Relaxed structures: Fm-3m Xe(110) on Pnma Ca2Si(011)

3 cells of Xe(110) on 1 of Ca2Si(011), with [1-1-2] along [100]; the film is strained by +1.2% and −3.8% in the plane and +1.2% along its normal. The learned potential PET-MAD placed the film on the substrate, for up to three pairs of terminations. DFT then relaxed up to 6 Å on each side of the interface, with the rest of the substrate held and the rest of the film rigid, and the same atoms of each slab alone.

The interface (Ca48Si24Xe27), relaxed in r2SCAN+rVV10:
99
Lattice="7.5898 0 0 0 10.2027 0 0 0 57.6" pbc="T T F"
Ca 3.218 3.831 6.552
Ca 0.566 8.937 6.56
Ca 6.279 1.594 7.25
Ca 5.104 6.696 7.25
Si 1.706 1.427 7.501
Si 2.087 6.526 7.498
Si 5.488 4.102 8.628
Si 5.892 9.206 8.63
Ca 0.838 4.049 8.673
Ca 2.957 9.148 8.669
Ca 3.777 2.068 9.895
Ca 0.018 7.175 9.899
Ca 0.188 0.818 10.372
Ca 3.606 5.918 10.371
Ca 6.418 3.941 11.503
Ca 4.967 9.042 11.503
Si 1.874 3.711 11.625
Si 1.921 8.812 11.625
Si 5.669 1.395 12.863
Si 5.716 6.496 12.863
Ca 2.623 1.166 12.986
Ca 1.172 6.267 12.986
Ca 3.94 4.253 14.062
Ca 7.444 9.355 14.062
Ca 0.145 3.12 14.668
Ca 3.65 8.221 14.668
Ca 4.967 1.106 15.744
Ca 6.418 6.207 15.744
Si 1.921 0.877 15.867
Si 1.874 5.978 15.867
Si 5.669 3.662 17.104
Si 5.716 8.763 17.104
Ca 2.623 3.432 17.227
Ca 1.172 8.534 17.227
Ca 7.444 1.419 18.303
Ca 3.94 6.52 18.303
Ca 3.65 0.285 18.909
Ca 0.145 5.386 18.909
Ca 4.967 3.373 19.985
Ca 6.418 8.474 19.985
Si 1.921 3.143 20.108
Si 1.874 8.245 20.108
Si 5.716 0.827 21.346
Si 5.669 5.928 21.346
Ca 1.172 0.598 21.468
Ca 2.623 5.699 21.468
Ca 7.444 3.685 22.544
Ca 3.94 8.787 22.544
Ca 3.65 2.552 23.15
Ca 0.145 7.653 23.15
Ca 6.418 0.538 24.227
Ca 4.967 5.639 24.227
Si 1.874 0.309 24.349
Si 1.921 5.41 24.349
Si 5.716 3.094 25.587
Si 5.669 8.195 25.587
Ca 1.213 2.876 25.703
Ca 2.588 7.978 25.702
Ca 3.986 0.875 26.841
Ca 7.399 5.972 26.836
Ca 3.801 4.748 27.317
Ca 7.587 9.859 27.318
Ca 6.749 2.764 28.512
Ca 4.64 7.862 28.518
Si 2.099 2.682 28.598
Si 1.7 7.785 28.601
Si 5.498 0.287 29.686
Si 5.889 5.386 29.698
Ca 2.492 0.085 29.968
Ca 1.312 5.182 29.961
Ca 4.374 2.964 30.586
Ca 7.026 8.066 30.586
Xe 0.652 1.029 33.241
Xe 2.901 4.582 33.432
Xe 5.394 7.959 33.65
Xe 6.765 4.46 35.459
Xe 4.241 1.156 35.563
Xe 1.649 7.908 35.573
Xe 0.424 1.099 37.705
Xe 2.943 4.51 37.731
Xe 5.477 7.882 37.791
Xe 4.207 1.09 39.916
Xe 6.737 4.49 39.916
Xe 1.677 7.891 39.916
Xe 0.412 1.09 42.106
Xe 2.942 4.49 42.106
Xe 5.472 7.891 42.106
Xe 4.207 1.09 44.295
Xe 6.737 4.49 44.295
Xe 1.677 7.891 44.295
Xe 0.396 1.093 46.531
Xe 2.925 4.494 46.531
Xe 5.455 7.895 46.531
Xe 4.179 1.1 48.745
Xe 6.708 4.5 48.745
Xe 1.649 7.901 48.745
Xe 0.408 1.124 51.031
Xe 2.938 4.525 51.031
Xe 5.468 7.926 51.031

The strained slab of Fm-3m Xe(110) alone (Xe27), relaxed in r2SCAN+rVV10:
27
Lattice="7.5898 0 0 0 10.2027 0 0 0 32" pbc="T T F"
Xe 0.405 1.088 7.069
Xe 2.923 4.491 7.082
Xe 5.47 7.885 7.084
Xe 4.196 1.082 9.362
Xe 6.721 4.484 9.367
Xe 1.667 7.887 9.356
Xe 0.407 1.079 11.578
Xe 2.937 4.486 11.58
Xe 5.465 7.885 11.585
Xe 4.203 1.08 13.816
Xe 6.733 4.481 13.816
Xe 1.673 7.881 13.816
Xe 0.408 1.08 16.006
Xe 2.938 4.481 16.006
Xe 5.468 7.881 16.006
Xe 4.203 1.08 18.196
Xe 6.733 4.481 18.196
Xe 1.673 7.881 18.196
Xe 0.392 1.083 20.431
Xe 2.922 4.484 20.431
Xe 5.452 7.885 20.431
Xe 4.175 1.09 22.646
Xe 6.705 4.491 22.646
Xe 1.645 7.892 22.646
Xe 0.404 1.115 24.931
Xe 2.934 4.515 24.931
Xe 5.464 7.916 24.931
